Relaxed point defects in Ca2GaAlO5 (Ima2)

Each is one defect in a periodic cell, named by the atoms that it adds and removes. Nearby atoms may have rearranged, and its site needn't be the most stable one. Unless it was free, the lattice is the bulk crystal's, which may come from another functional.

One Al vacancy (Al9Ca20Ga10O50, net moment 1 μB), relaxed in r2SCAN:
89
Lattice="-7.1668 2.7792 7.9808 14.3335 0 0 14.3335 5.5585 -10.6411" pbc="T T T"
O 12.263 5.194 -8.176
O 23.57 5.194 -8.176
O 16.386 5.911 -8.185
O 19.447 5.911 -8.185
Ga 14.259 5.546 -8.043
Ga 21.574 5.546 -8.043
Al 17.916 5.158 -7.832
Al 25.083 5.982 -7.818
O 14.504 4.179 -6.701
O 21.329 4.179 -6.701
O 14.139 6.919 -6.695
O 21.694 6.919 -6.695
O 17.916 4.776 -6.083
O 10.75 6.341 -6.056
O 9.244 3.136 -5.402
O 12.255 3.136 -5.402
Ca 15.889 5.75 -5.362
Ca 19.944 5.75 -5.362
Ca 8.73 5.387 -5.303
Ca 12.769 5.387 -5.303
Al 17.916 3.224 -5.198
O 6.957 4.158 -4.047
O 14.542 4.158 -4.047
O 14.075 6.993 -4.036
O 21.757 6.993 -4.036
O 17.916 3.639 -3.464
O 10.75 7.461 -3.42
O 10.75 2.112 -3.184
O 16.392 5.956 -3.001
O 19.441 5.956 -3.001
O 9.211 5.18 -2.789
O 12.288 5.18 -2.789
Ca 5.532 2.648 -2.7
Ca 15.968 2.648 -2.7
Ca 8.678 2.967 -2.736
Ca 12.822 2.967 -2.736
Ga 7.094 5.556 -2.72
Ga 14.405 5.556 -2.72
Ca 15.887 8.144 -2.716
Ca 19.946 8.144 -2.716
Al 17.916 5.198 -2.539
Al 10.75 5.939 -2.482
O 6.88 4.16 -1.355
O 14.619 4.16 -1.355
O 7.336 6.927 -1.394
O 14.163 6.927 -1.394
O 7.176 1.428 -1.34
O 14.323 1.428 -1.34
O 3.583 4.981 -0.832
O 10.75 0.801 -0.653
O 10.75 6.38 -0.737
O 2.92 2.044 -0.615
O 4.246 2.044 -0.615
O 9.276 3.199 -0.206
O 12.223 3.199 -0.206
Ca 1.574 0.101 0.034
Ca 5.592 0.101 0.034
Ga 7.412 2.817 -0.049
Ga 14.087 2.817 -0.049
Ca 8.695 5.49 -0.04
Ca 12.805 5.49 -0.04
Ca 5.461 5.62 0.061
Ca 16.038 5.62 0.061
Al 10.75 2.356 0.194
O -0.176 1.421 1.252
O 7.342 1.421 1.252
O 6.931 4.103 1.28
O 14.569 4.103 1.28
O 10.75 1.999 1.951
O 3.583 3.46 2.411
O 9.238 5.19 2.433
O 12.261 5.19 2.433
Ga 7.162 5.555 2.592
Ga 14.337 5.555 2.592
Ca 1.596 2.62 2.697
Ca 5.569 2.62 2.697
Ca 8.726 2.953 2.706
Ca 12.773 2.953 2.706
Al 3.583 5.082 2.98
O 0.165 4.197 3.954
O 7.001 4.197 3.954
O -2.093 3.143 5.076
O 9.259 3.143 5.076
O 2.037 2.486 5.245
O 5.128 2.486 5.245
Ga -0.054 2.795 5.273
Ga 7.22 2.795 5.273
Al -3.584 2.335 5.48
Al 3.583 3.267 5.535
